Relaxed structures: F-43m AlAs(110) on F-43m AlP(110)

2 cells of AlAs(110) on 2 of AlP(110), with [1-12] along [1-1-2]; the film is strained by −3.6% and −3.6% in the plane and +2.4% along its normal. The learned potential PET-MAD placed the film on the substrate, for up to three pairs of terminations. DFT then relaxed up to 6 Å on each side of the interface, with the rest of the substrate held and the rest of the film rigid, and the same atoms of each slab alone.

The interface (38 Al, 18 As and 20 P atoms), relaxed in r2SCAN+rVV10:
76
Lattice="3.8633 5.4636 0 -3.8633 5.4636 0 0 0 50.4" pbc="T T F"
P -0.005 1.223 7.128
P -0.005 6.686 7.128
Al -1.936 7.79 7.736
Al 1.927 7.79 7.736
Al -0.001 0.003 9.15
P -1.934 4.099 9.245
P 1.93 4.099 9.245
Al -0.001 5.466 9.15
P 0 1.342 11.144
P 0 6.806 11.144
Al -1.93 8.181 11.182
Al 1.933 8.181 11.182
Al 0 0 13.09
P -1.932 4.098 13.09
P 1.932 4.098 13.09
Al 0 5.464 13.09
P 0 1.366 15.022
Al -1.932 2.732 15.022
Al 1.932 2.732 15.022
P 0 6.83 15.022
Al 0 0 16.954
P -1.932 4.098 16.954
P 1.932 4.098 16.954
Al 0 5.464 16.954
P 0 1.366 18.885
Al -1.932 2.732 18.885
Al 1.932 2.732 18.885
P 0 6.83 18.885
P -1.933 4.099 20.814
P 1.93 4.097 20.815
Al 0 5.461 20.804
Al -0.001 10.924 20.804
P -0.002 1.368 22.729
P -0.002 6.832 22.729
Al -1.933 8.19 22.735
Al 1.931 8.19 22.734
Al -0.001 5.453 24.638
Al 0 10.918 24.638
P -1.933 4.103 24.657
P 1.93 4.104 24.657
As -0.002 1.369 26.642
Al -1.933 2.795 26.618
Al 1.93 2.795 26.617
As -0.002 6.832 26.641
Al -0.001 0.059 28.684
As -1.934 4.1 28.673
As 1.93 4.101 28.673
Al -0.001 5.523 28.683
As -0.002 1.371 30.728
Al -1.933 2.789 30.717
Al 1.931 2.789 30.716
As -0.002 6.834 30.727
Al -0.001 0.054 32.765
As -1.933 4.097 32.764
As 1.931 4.097 32.764
Al -0.001 5.517 32.765
As -0.001 1.365 34.816
Al -1.933 2.785 34.816
Al 1.931 2.785 34.816
As -0.001 6.829 34.816
Al -0.001 0.054 36.867
As -1.933 4.097 36.867
As 1.931 4.097 36.867
Al -0.001 5.517 36.867
As -0.001 1.333 38.941
Al -1.932 2.764 38.886
Al 1.931 2.764 38.886
As -0.001 6.797 38.941
As -1.934 4.098 40.921
As 1.929 4.098 40.921
Al -0.002 0.07 41.073
Al -0.002 5.533 41.073
Al -1.936 7.798 42.552
Al 1.927 7.798 42.552
As -0.005 1.155 43.272
As -0.005 6.618 43.272

The strained slab of F-43m AlAs(110) alone (18 Al and 18 As atoms), relaxed in r2SCAN+rVV10:
36
Lattice="3.8633 5.4636 0 -3.8633 5.4636 0 0 0 30.24" pbc="T T F"
As -0.002 1.162 6.65
As -0.002 6.625 6.65
Al -1.933 7.818 7.358
Al 1.93 7.818 7.358
Al -0.001 0.074 8.858
Al -0.001 5.538 8.858
As -1.933 4.102 9.001
As 1.93 4.102 9.001
As -0.001 1.333 10.985
Al -1.933 2.767 11.044
Al 1.931 2.767 11.044
As -0.001 6.797 10.985
Al -0.001 0.054 13.068
As -1.933 4.097 13.067
As 1.931 4.097 13.067
Al -0.001 5.517 13.068
As -0.001 1.365 15.118
Al -1.933 2.785 15.119
Al 1.931 2.785 15.119
As -0.001 6.829 15.118
Al -0.001 0.054 17.17
As -1.933 4.097 17.17
As 1.931 4.097 17.17
Al -0.001 5.517 17.17
As -0.001 1.333 19.244
Al -1.932 2.764 19.188
Al 1.931 2.764 19.188
As -0.001 6.797 19.244
As -1.934 4.098 21.224
As 1.929 4.098 21.224
Al -0.002 0.07 21.375
Al -0.002 5.533 21.375
Al -1.936 7.798 22.855
Al 1.927 7.798 22.855
As -0.005 1.155 23.575
As -0.005 6.618 23.575
